Relaxed crystal structures

BaCaSb4 (Pm), relaxed in r2SCAN+rVV10:
{"group": "Pm", "cell": {"a": 4.88, "b": 4.291, "c": 9.515, "beta": 104.35}, "sites": [["Ba", "1a", 0, 0, 0], ["Ca", "1b", 0.1317, 0.5, 0.4329], ["Sb", "1a", 0.3671, 0, 0.7179], ["Sb", "1a", 0.601, 0, 0.3536], ["Sb", "1b", 0.5706, 0.5, 0.1421], ["Sb", "1b", 0.7432, 0.5, 0.6797]]}

BaCuSb2 (Cmcm), relaxed in r2SCAN+rVV10:
{"group": "Cmcm", "cell": {"a": 4.853, "b": 18.17, "c": 4.981}, "sites": [["Ba", "4c", 0, 0.1056, 0.25], ["Cu", "4c", 0, 0.3144, 0.25], ["Sb", "4c", 0, 0.459, 0.25], ["Sb", "4c", 0, 0.7493, 0.25]]}

Ba3Au4Sb4 (C2/m), relaxed in r2SCAN+rVV10:
{"group": "C2/m", "cell": {"a": 27.88, "b": 4.76, "c": 4.861, "beta": 99.57}, "sites": [["Ba", "2a", 0, 0, 0], ["Ba", "4i", 0.3483, 0, 0.8643], ["Au", "4i", 0.0995, 0, 0.606], ["Au", "4i", 0.2525, 0, 0.194], ["Sb", "4i", 0.1977, 0, 0.6431], ["Sb", "4i", 0.4469, 0, 0.4626]]}

Ba4SnSb4 (P42/nmc), relaxed in r2SCAN+rVV10:
{"group": "P4_2/nmc", "origin": 2, "cell": {"a": 10.052, "c": 7.316}, "sites": [["Ba", "8g", 0.25, 0.0156, 0.5587], ["Sn", "2a", 0.75, 0.25, 0.75], ["Sb", "8g", 0.25, 0.5144, 0.0378]]}

Ba2PtSb2 (C2/m), relaxed in PBEsol:
{"group": "C2/m", "cell": {"a": 12.558, "b": 4.479, "c": 12.313, "beta": 110.04}, "sites": [["Ba", "4i", 0.0776, 0, 0.3946], ["Ba", "4i", 0.3076, 0, 0.8618], ["Pt", "4i", 0.4268, 0, 0.1896], ["Sb", "4i", 0.0491, 0, 0.9088], ["Sb", "4i", 0.3426, 0, 0.3566]]}

Ba3Pt4Sb4 (Immm), relaxed in r2SCAN+rVV10:
{"group": "Immm", "cell": {"a": 4.717, "b": 4.85, "c": 25.926}, "sites": [["Ba", "2a", 0, 0, 0], ["Ba", "4j", 0.5, 0, 0.145], ["Pt", "4i", 0, 0, 0.4474], ["Pt", "4j", 0.5, 0, 0.298], ["Sb", "4i", 0, 0, 0.2491], ["Sb", "4j", 0.5, 0, 0.4023]]}

Ba3Au4Sb4 (Immm), relaxed in r2SCAN+rVV10:
{"group": "Immm", "cell": {"a": 16.081, "b": 7.323, "c": 5.128}, "sites": [["Ba", "2d", 0.5, 0, 0.5], ["Ba", "4e", 0.1332, 0, 0], ["Au", "8n", 0.3322, 0.1909, 0], ["Sb", "4f", 0.2199, 0.5, 0], ["Sb", "4h", 0, 0.1946, 0.5]]}

Ba3Pt4Sb4 (Immm), relaxed in r2SCAN+rVV10:
{"group": "Immm", "cell": {"a": 15.416, "b": 7.235, "c": 4.993}, "sites": [["Ba", "2d", 0.5, 0, 0.5], ["Ba", "4e", 0.1285, 0, 0], ["Pt", "8n", 0.3331, 0.1838, 0], ["Sb", "4f", 0.2269, 0.5, 0], ["Sb", "4h", 0, 0.1981, 0.5]]}
